Relaxed structures from a DFT study of one Re atom on free-standing monolayer 1H-WS2 with one S vacancy in the upper face

They can include metastable forms and reference structures, such as a clean host or a free molecule. Learned potentials proposed many of the starting structures, and made any amorphous part.

A slab (ReS53W27, net moment 3 μB), relaxed in r2SCAN+rVV10:
81
Lattice="14.2655 8.2362 0 -14.2655 8.2362 0 0 0 17" pbc="T T F"
S -1.633 3.22 6.543
S -0.081 0.32 6.577
S 1.628 2.795 6.829
S 11.026 8.214 6.796
S -4.806 2.785 6.857
S -6.361 5.515 6.94
S 3.199 5.497 6.945
S -3.227 5.687 6.858
S 0.047 5.676 6.858
S 7.933 8.222 6.945
S -4.838 13.643 6.916
S 6.331 5.454 6.975
S -11.169 8.166 6.971
S -7.976 8.226 6.98
S 4.808 8.195 6.994
S -4.798 8.306 6.956
S -1.573 8.326 6.954
S 1.644 8.276 6.99
S -9.526 10.939 6.967
S 3.272 10.888 7.025
S -6.369 10.964 6.985
S -3.15 11.002 7
S 6.355 10.951 6.981
S -1.562 13.735 7.025
S 4.773 13.684 7.028
S 0.078 10.962 7.064
S 1.708 13.528 7.068
W -1.669 1.48 8.038
W 1.431 0.946 8.334
W -0.012 3.793 8.317
Re -1.028 15.679 8.348
W -3.208 3.823 8.351
W 9.567 9.179 8.419
W -6.313 3.669 8.494
W 3.139 3.651 8.484
W -7.905 6.399 8.544
W 1.617 6.432 8.503
W 4.771 6.365 8.544
W 7.928 6.38 8.526
W -4.78 6.469 8.491
W -1.59 6.475 8.455
W -9.587 9.113 8.533
W 6.399 9.119 8.549
W -6.389 9.15 8.545
W -3.191 9.166 8.535
W -7.954 11.866 8.542
W -3.334 14.52 8.507
W 0.031 9.13 8.571
W 3.257 9.086 8.589
W -1.574 11.841 8.617
W 4.822 11.84 8.591
W -4.782 11.876 8.555
W 3.2 14.561 8.623
W 1.76 11.715 8.665
W 0.352 14.009 8.894
S 11.422 8.288 9.845
S 1.433 2.71 9.934
S -1.59 2.905 9.869
S -4.667 2.773 9.984
S -3.176 5.548 10.01
S -0.007 5.509 9.994
S -11.312 8.267 10.026
S 4.684 2.716 10.08
S 3.149 5.447 10.081
S -9.407 5.467 10.138
S -6.3 5.489 10.078
S 6.343 5.459 10.104
S 9.443 5.459 10.148
S -7.985 8.228 10.106
S -4.786 8.25 10.095
S -1.599 8.222 10.087
S 1.62 8.187 10.126
S 4.845 8.163 10.133
S 8.055 8.245 10.059
S -3.194 10.943 10.135
S -6.379 10.96 10.116
S 6.445 10.952 10.114
S 3.337 10.839 10.212
S 0.04 10.89 10.181
S -1.676 13.634 10.201
S 1.946 13.54 10.457

A slab (ReS53W27, net moment 3 μB), relaxed in r2SCAN+rVV10:
81
Lattice="14.2655 8.2362 0 -14.2655 8.2362 0 0 0 17" pbc="T T F"
S -13.969 8.387 5.86
Re -0.671 16.064 7.652
S 11.168 8.215 7.83
S -1.549 13.768 7.83
S 1.514 2.639 7.917
S -1.635 2.821 7.934
S 6.343 5.466 7.944
S -11.205 8.196 7.917
S 7.958 8.235 7.946
S -9.541 10.942 7.939
S -6.342 10.964 7.944
S -3.137 10.978 7.945
S 1.644 13.614 7.933
S -4.744 13.712 7.922
S -4.746 2.765 7.968
S 3.156 5.439 7.95
S -6.333 5.483 7.971
S -3.179 5.507 7.978
S -0.003 5.494 7.955
S -7.958 8.218 7.95
S -4.762 8.234 7.965
S -1.577 8.228 7.967
S 1.601 8.213 7.971
S 4.769 8.199 7.965
S 0.04 10.948 7.967
S 3.199 10.934 7.978
S 6.356 10.96 7.967
S 4.776 13.69 7.955
W -12.923 8.989 9.402
W -1.573 1.052 9.488
W -0.024 3.641 9.496
W 3.123 3.585 9.492
W -7.93 6.393 9.521
W -4.76 6.414 9.538
W -1.584 6.405 9.535
W 1.59 6.376 9.52
W 4.755 6.359 9.514
W 7.952 6.392 9.493
W -9.58 9.116 9.492
W -6.362 9.143 9.514
W 0.013 9.131 9.533
W 3.193 9.112 9.538
W 6.364 9.123 9.52
W -3.164 9.154 9.52
W 9.563 9.158 9.5
W -7.938 11.868 9.5
W -4.735 11.895 9.493
W -1.534 11.907 9.499
W 4.774 11.866 9.535
W 7.933 11.885 9.534
W -3.123 14.648 9.45
W 0.144 14.552 9.487
W 3.16 14.599 9.495
W -3.177 3.685 9.553
W 1.622 11.847 9.552
S 1.492 2.568 11.005
S -11.277 8.212 11.005
S 11.192 8.236 11.03
S -4.703 13.735 11.037
S -1.518 13.778 11.03
S -1.546 2.787 11.14
S 3.159 5.414 11.069
S -6.347 5.487 11.095
S -3.173 5.513 11.111
S 0.012 5.463 11.078
S 6.36 5.461 11.061
S -7.979 8.232 11.069
S -1.586 8.236 11.094
S 1.597 8.2 11.095
S 4.784 8.183 11.086
S 7.98 8.222 11.061
S -4.768 8.256 11.086
S -9.55 10.937 11.054
S 3.207 10.936 11.111
S 6.358 10.949 11.094
S -6.338 10.981 11.061
S -3.136 11.004 11.061
S -0.001 10.968 11.094
S 9.516 10.955 11.095
S 1.659 13.707 11.139
S 4.756 13.718 11.078

A slab (ReS53W27, net moment 3 μB), relaxed in r2SCAN+rVV10:
81
Lattice="14.2655 8.2362 0 -14.2655 8.2362 0 0 0 17" pbc="T T F"
S -1.842 13.564 6.607
S 0.013 0.106 6.662
S 1.573 2.824 6.825
S 11.067 8.264 6.811
S -4.774 2.759 6.917
S -1.609 2.751 6.87
S -3.189 5.491 6.94
S -0.026 5.518 6.909
S 3.152 5.505 6.921
S 6.294 5.468 6.922
S 9.404 5.453 6.851
S -1.607 8.242 6.939
S 1.569 8.249 6.937
S 4.741 8.237 6.937
S 7.895 8.236 6.902
S -9.532 10.939 6.946
S -6.385 10.943 6.936
S -3.213 10.93 6.909
S 0.029 10.984 6.924
S 1.665 13.704 6.929
S -6.354 5.491 6.97
S -11.077 8.168 6.963
S -7.962 8.229 6.988
S -4.787 8.22 6.963
S 3.165 10.989 6.976
S 6.327 10.985 6.957
S 4.75 13.721 6.999
Re -0.211 14.643 7.956
W 11.052 6.396 8.321
W 1.563 0.947 8.364
W -0.018 3.654 8.433
W 9.514 9.141 8.437
W 12.745 9.105 8.36
W -1.605 11.925 8.403
W -3.167 3.636 8.475
W 6.312 3.646 8.5
W 3.143 3.659 8.466
W -4.759 6.394 8.526
W -1.6 6.405 8.496
W 1.562 6.408 8.486
W 4.733 6.4 8.494
W 7.896 6.397 8.459
W -9.559 9.136 8.542
W -6.364 9.142 8.533
W -3.191 9.144 8.508
W 3.161 9.14 8.51
W 6.337 9.139 8.498
W -0.021 9.163 8.497
W -4.788 11.889 8.458
W 1.582 11.914 8.541
W 4.76 11.886 8.546
W 7.927 11.883 8.514
W -7.926 6.396 8.551
W 3.198 14.59 8.626
S -1.504 13.892 9.811
S 11.175 8.198 9.925
W 0.615 15.552 9.893
S -1.54 2.636 9.987
S 1.53 2.711 9.983
S -0.016 5.462 10.034
S 3.14 5.478 10.047
S 6.329 5.489 10.048
S 9.53 5.511 9.976
S 7.953 8.219 10.029
S 9.534 10.938 10.042
S -3.167 11.028 10.014
S -0.054 11.023 10.035
S 4.71 2.758 10.066
S -9.446 5.461 10.139
S -6.324 5.468 10.095
S -3.157 5.453 10.064
S -11.23 8.242 10.141
S -7.953 8.24 10.107
S -4.762 8.233 10.087
S -1.597 8.238 10.066
S 1.558 8.232 10.061
S 4.753 8.22 10.065
S 3.164 10.94 10.085
S 6.357 10.949 10.085
S -6.35 10.996 10.064
S 1.843 13.566 10.393

A slab (ReS53W27, net moment 3 μB), relaxed in r2SCAN+rVV10:
81
Lattice="14.2655 8.2362 0 -14.2655 8.2362 0 0 0 17" pbc="T T F"
S -0.005 0.358 6.624
S -1.88 13.569 6.892
S 1.853 13.577 6.907
S -1.623 2.825 7.036
S 1.609 2.823 7.037
S 4.76 2.756 7.135
S -9.458 5.483 7.144
S -3.187 5.508 7.145
S -0.006 5.528 7.116
S 3.173 5.51 7.146
S 9.44 5.484 7.142
S -11.054 8.245 7.063
S -1.602 8.235 7.149
S 11.042 8.246 7.068
S -3.216 10.934 7.143
S 3.198 10.94 7.147
S -0.006 10.954 7.124
S 9.491 10.989 7.14
S -6.335 5.485 7.166
S 6.319 5.489 7.166
S -7.915 8.233 7.151
S -4.774 8.225 7.168
S 1.589 8.237 7.152
S 4.758 8.229 7.173
S 7.902 8.235 7.156
S -6.361 10.972 7.159
S 6.345 10.972 7.164
Re -0.016 14.713 7.394
W -1.547 0.908 8.505
W 1.536 0.911 8.507
W -0.007 3.653 8.618
W -11.097 6.41 8.65
W -3.169 3.657 8.678
W 3.155 3.657 8.678
W 6.325 3.656 8.722
W -7.918 6.407 8.722
W -4.758 6.399 8.732
W -1.59 6.403 8.705
W 1.576 6.404 8.706
W 4.742 6.401 8.733
W 7.903 6.408 8.724
W 11.082 6.402 8.651
W -6.355 9.148 8.73
W -3.186 9.138 8.723
W -0.008 9.149 8.703
W 3.17 9.142 8.727
W 6.34 9.149 8.736
W -9.526 9.153 8.682
W 9.514 9.15 8.689
W -4.776 11.892 8.711
W -1.607 11.883 8.662
W 1.588 11.888 8.668
W 4.76 11.894 8.716
W 7.926 11.891 8.726
W -0.049 15.163 9.549
S -1.539 2.647 10.158
S 1.525 2.647 10.159
S -0.008 5.444 10.24
S 11.2 8.246 10.178
S -11.209 8.252 10.169
S -0.01 11.009 10.225
S -4.73 2.732 10.265
S 4.718 2.732 10.262
S -9.532 5.513 10.252
S -6.343 5.484 10.294
S -3.156 5.464 10.273
S 3.141 5.463 10.273
S 6.327 5.483 10.294
S 9.514 5.508 10.251
S -7.964 8.242 10.28
S -4.766 8.23 10.296
S -1.584 8.229 10.277
S 1.568 8.23 10.278
S 4.749 8.232 10.299
S 7.949 8.24 10.285
S -6.352 10.983 10.289
S -3.169 10.984 10.258
S 3.15 10.991 10.263
S 6.337 10.985 10.293
S -1.697 13.677 10.376
S 1.666 13.71 10.362

A slab (ReS53W27, net moment 3 μB), relaxed in r2SCAN+rVV10:
81
Lattice="14.2655 8.2362 0 -14.2655 8.2362 0 0 0 17" pbc="T T F"
S -0.005 0.348 6.623
S -1.866 13.567 6.904
S 1.869 13.56 6.893
S -1.62 2.813 7.038
S 1.612 2.816 7.037
S -9.452 5.475 7.142
S -3.183 5.5 7.147
S -0.004 5.518 7.116
S 3.177 5.499 7.146
S 9.447 5.474 7.143
S -11.052 8.237 7.068
S 11.044 8.237 7.064
S -3.209 10.93 7.147
S -0.004 10.944 7.124
S 3.206 10.925 7.143
S -9.501 10.98 7.139
S 9.495 10.983 7.136
S -6.33 5.48 7.166
S 6.324 5.476 7.166
S -7.912 8.226 7.155
S -4.769 8.219 7.173
S -1.599 8.227 7.152
S 1.591 8.226 7.15
S 4.763 8.216 7.169
S 7.905 8.223 7.152
S -6.355 10.962 7.164
S 6.35 10.962 7.16
Re 0.005 14.703 7.394
W -1.546 0.9 8.507
W 1.537 0.899 8.505
W -0.004 3.643 8.619
W 11.087 6.4 8.65
W -3.166 3.648 8.678
W 3.159 3.647 8.678
W -7.914 6.399 8.723
W -4.753 6.391 8.733
W -1.587 6.394 8.706
W 1.58 6.394 8.705
W 4.747 6.39 8.732
W 7.908 6.398 8.722
W -9.525 9.141 8.688
W -6.35 9.139 8.735
W -3.181 9.133 8.727
W -0.003 9.139 8.703
W 3.176 9.129 8.724
W 6.344 9.139 8.731
W 9.516 9.144 8.683
W -7.936 11.882 8.725
W -4.77 11.885 8.715
W -1.599 11.879 8.667
W 1.597 11.874 8.662
W 4.766 11.883 8.712
W 7.93 11.882 8.723
W 3.172 14.63 8.651
W 0.032 15.153 9.549
S -1.536 2.637 10.16
S 1.529 2.637 10.158
S -0.003 5.435 10.241
S -11.21 8.238 10.177
S 11.198 8.242 10.171
S -0.002 11 10.224
S -9.526 5.5 10.251
S -6.338 5.474 10.294
S -3.152 5.454 10.274
S 3.145 5.454 10.273
S 6.332 5.474 10.294
S 9.522 5.503 10.251
S -7.96 8.231 10.285
S -4.76 8.222 10.299
S -1.579 8.221 10.279
S 1.573 8.22 10.277
S 4.755 8.221 10.296
S 7.953 8.232 10.281
S -9.545 10.959 10.265
S -6.347 10.975 10.293
S -3.161 10.981 10.263
S 3.158 10.975 10.259
S 6.342 10.974 10.289
S 9.537 10.958 10.263
S -1.678 13.698 10.364
S 1.686 13.67 10.377

A slab (ReS53W27, net moment 3 μB), relaxed in r2SCAN+rVV10:
81
Lattice="14.2655 8.2362 0 -14.2655 8.2362 0 0 0 17" pbc="T T F"
S -1.986 13.436 6.543
S -0.255 16.227 6.565
S 11.023 8.242 6.831
S 1.631 13.673 6.795
S 9.317 5.432 6.861
S -9.401 5.456 6.918
S -1.602 8.198 6.945
S 7.897 8.252 6.949
S -3.32 10.824 6.862
S -0.016 10.91 6.861
S 3.171 10.99 6.949
S -4.717 2.747 6.97
S -1.493 2.708 6.974
S -3.142 5.444 6.985
S -6.316 5.468 6.989
S 0.022 5.521 7.032
S 6.269 5.516 6.994
S 3.193 5.618 7.031
S -11.115 8.25 7.018
S -7.958 8.237 7.004
S -4.8 8.155 6.961
S 1.597 8.257 6.986
S 4.757 8.296 6.999
S -6.431 10.94 6.958
S 6.369 10.986 6.979
S 4.727 2.818 7.066
S 1.69 2.948 7.067
W -0.461 14.275 8.035
Re -13.073 7.73 8.328
W 12.728 8.99 8.334
W -3.288 14.557 8.318
W -1.716 11.774 8.353
W 1.525 11.928 8.421
W -6.306 3.644 8.546
W -3.104 3.604 8.536
W -10.913 6.322 8.506
W -4.736 6.356 8.55
W -1.595 6.419 8.549
W 7.879 6.414 8.507
W -6.348 9.119 8.539
W -3.219 9.09 8.497
W 9.527 9.122 8.486
W -0.027 9.164 8.499
W 6.36 9.178 8.548
W -4.819 11.851 8.459
W 4.769 11.907 8.529
W 0.051 3.719 8.625
W 6.337 3.691 8.575
W -7.9 6.386 8.558
W 1.594 6.485 8.596
W 4.761 6.507 8.593
W -9.474 9.185 8.619
W 3.162 9.213 8.553
W 3.235 3.892 8.668
W 1.942 1.524 8.888
S 1.369 13.987 9.84
S 11.197 8.114 9.934
S -1.73 13.636 9.871
S -1.507 2.531 10.027
S -3.224 10.94 10.015
S -0.074 11.039 9.987
S -4.775 13.705 9.997
S -3.139 5.434 10.111
S -6.309 5.46 10.12
S 6.358 5.539 10.13
S -0.036 5.583 10.143
S -7.887 8.229 10.138
S -4.758 8.194 10.1
S 7.967 8.234 10.085
S -1.609 8.264 10.083
S 1.552 8.336 10.118
S 4.766 8.344 10.137
S 9.566 10.927 10.083
S -6.327 10.969 10.091
S 6.358 10.994 10.108
S 3.09 11.086 10.062
S 4.81 2.818 10.185
S 3.203 5.697 10.215
S -10.977 8.202 10.196
S 4.808 13.68 10.15
S 1.563 3.138 10.457

A slab (ReS53W27, net moment 3 μB), relaxed in r2SCAN+rVV10:
81
Lattice="14.2655 8.2362 0 -14.2655 8.2362 0 0 0 17" pbc="T T F"
S 10.837 8.108 6.625
S -14.142 8.184 6.654
S -1.56 13.691 6.835
S -4.751 2.784 6.933
S -1.562 2.881 6.909
S -11.02 8.195 6.851
S -7.912 8.226 6.947
S 7.862 8.237 6.93
S -6.372 10.965 6.948
S -3.176 10.964 6.931
S 0.011 10.966 6.948
S -4.829 13.664 6.877
S 1.584 13.709 6.902
S 4.772 13.701 6.936
S 1.547 2.793 6.989
S 4.721 2.757 6.966
S -6.334 5.488 6.959
S -3.166 5.508 6.992
S 0.002 5.503 7.025
S 3.152 5.477 7.009
S 6.293 5.483 6.96
S -4.754 8.237 6.965
S -1.581 8.234 6.986
S 1.584 8.234 7
S 4.729 8.228 6.988
S 3.165 10.974 6.968
S 6.332 10.971 6.962
W 12.597 9.007 7.952
W -3.183 14.615 8.346
W -12.648 9.103 8.394
W 9.522 9.143 8.424
W -0.002 14.73 8.384
W -3.167 3.666 8.543
W 6.323 3.654 8.523
W -7.929 6.398 8.512
W -4.764 6.416 8.534
W 7.912 6.395 8.482
W -9.515 9.139 8.491
W -6.347 9.148 8.521
W 6.329 9.147 8.531
W -3.174 9.164 8.528
W -0.004 9.167 8.546
W -4.769 11.888 8.486
W -1.582 11.914 8.467
W 1.573 11.919 8.507
W 4.751 11.895 8.523
W 7.925 11.888 8.515
W 3.165 14.641 8.461
W 3.147 3.639 8.561
W -0.034 3.714 8.642
W -1.587 6.423 8.57
W 1.584 6.418 8.578
W 4.742 6.4 8.556
W 3.164 9.163 8.554
S 11.282 8.241 9.821
Re -0.463 1.016 9.872
S 9.548 5.513 10
S -11.137 8.214 10.014
S 7.975 8.229 10.038
S -1.57 13.826 9.953
S 1.521 13.831 10.014
S 1.539 2.639 10.144
S -6.352 5.48 10.084
S -3.203 5.507 10.107
S 3.169 5.471 10.13
S 6.357 5.487 10.086
S -7.942 8.228 10.074
S 4.758 8.24 10.113
S -4.764 8.252 10.093
S -1.599 8.271 10.113
S 1.581 8.268 10.125
S 9.517 10.932 10.05
S -9.513 10.95 10.089
S -6.34 10.986 10.074
S -3.165 11.025 10.058
S -0.019 11.032 10.074
S 3.152 11.02 10.094
S 6.342 10.981 10.088
S 4.73 13.737 10.062
S 0.011 5.561 10.161
S -1.6 3.024 10.375
